Relaxed structures: In0.9375Ga0.0625As/In0.75Al0.25As on In0.875Al0.125As(001)

Each layer is strained to the substrate's lattice, and an alloy is one quasirandom cell.

A superlattice of the two layers (Al5As48GaIn42), relaxed in r2SCAN:
96
Lattice="8.5334 0 0 0 8.5334 0 0 0 36.002" pbc="T T T"
In 4.26 -0.001 0.814
In 0.007 4.267 0.809
In 4.26 4.265 0.825
In 0.007 8.532 0.769
As 2.121 0.011 2.336
As 6.413 0.002 2.312
As 6.405 4.264 2.331
As 2.129 4.255 2.354
In 6.405 6.403 3.841
In 2.129 2.129 3.897
In 6.406 2.129 3.856
In 2.129 6.404 3.851
As 4.29 2.131 5.408
As 8.512 2.132 5.419
As 4.272 6.402 5.362
As 8.53 6.401 5.372
In 4.293 4.289 6.915
In 8.508 4.288 6.921
In 4.293 8.511 6.916
In 8.508 8.511 6.922
As 2.135 -0.001 8.399
As 2.135 4.267 8.403
As 6.4 4.367 8.499
As 6.399 8.433 8.495
In 2.133 2.13 9.918
In 6.402 2.13 9.92
In 2.133 6.403 9.918
Ga 6.402 6.403 9.919
As 4.367 6.404 11.339
As 8.434 6.41 11.346
As 0 2.123 11.44
As 4.268 2.129 11.433
In 4.29 4.292 12.906
In 8.512 4.291 12.906
In 4.289 8.508 12.922
In 8.511 8.508 12.946
As 2.133 4.289 14.404
As 2.148 8.511 14.447
As 6.402 4.271 14.454
As 6.386 8.529 14.497
In 2.153 2.154 15.942
In 6.381 2.153 15.994
In 2.153 6.38 15.983
In 6.381 6.381 16.004
As 0.016 2.134 17.475
As 4.251 2.241 17.54
As 0.007 6.399 17.488
As 4.26 6.293 17.554
In 0.008 0.001 19.004
In 4.26 0.001 18.953
In 0.007 4.265 19.007
Al 4.26 4.266 18.969
As 2.257 4.277 20.419
As 6.276 4.268 20.394
As 2.159 8.522 20.508
As 6.376 8.531 20.484
In 2.203 2.153 21.975
In 6.331 2.154 21.965
In 2.205 6.378 22.019
In 6.335 6.378 21.977
As 8.53 2.145 23.385
As 8.516 6.391 23.43
As 4.271 2.134 23.608
As 4.295 6.399 23.65
Al 4.286 0.019 24.939
In 8.505 0.021 24.924
Al 4.286 4.248 24.933
In 8.505 4.248 24.922
As 2.239 0.001 26.303
As 2.231 4.265 26.276
As 6.283 0.102 26.398
As 6.293 4.165 26.372
In 2.188 2.149 27.815
Al 6.342 2.151 27.812
In 2.195 6.384 27.811
In 6.342 6.386 27.809
As 8.431 2.135 29.146
As 0.001 6.402 29.241
As 4.371 2.234 29.318
As 4.27 6.302 29.415
In 8.511 0.027 30.725
In 8.514 4.243 30.724
In 4.287 0.025 30.775
Al 4.288 4.245 30.771
As 2.225 4.242 32.144
As 2.119 0.019 32.242
As 6.308 4.262 32.19
As 6.413 0.003 32.291
In 2.148 2.158 33.749
In 2.15 6.372 33.71
In 6.387 2.16 33.769
In 6.388 6.372 33.761
As 4.26 2.137 35.298
As 0.007 2.155 35.265
As 0.017 6.378 35.252
As 4.252 6.394 35.287
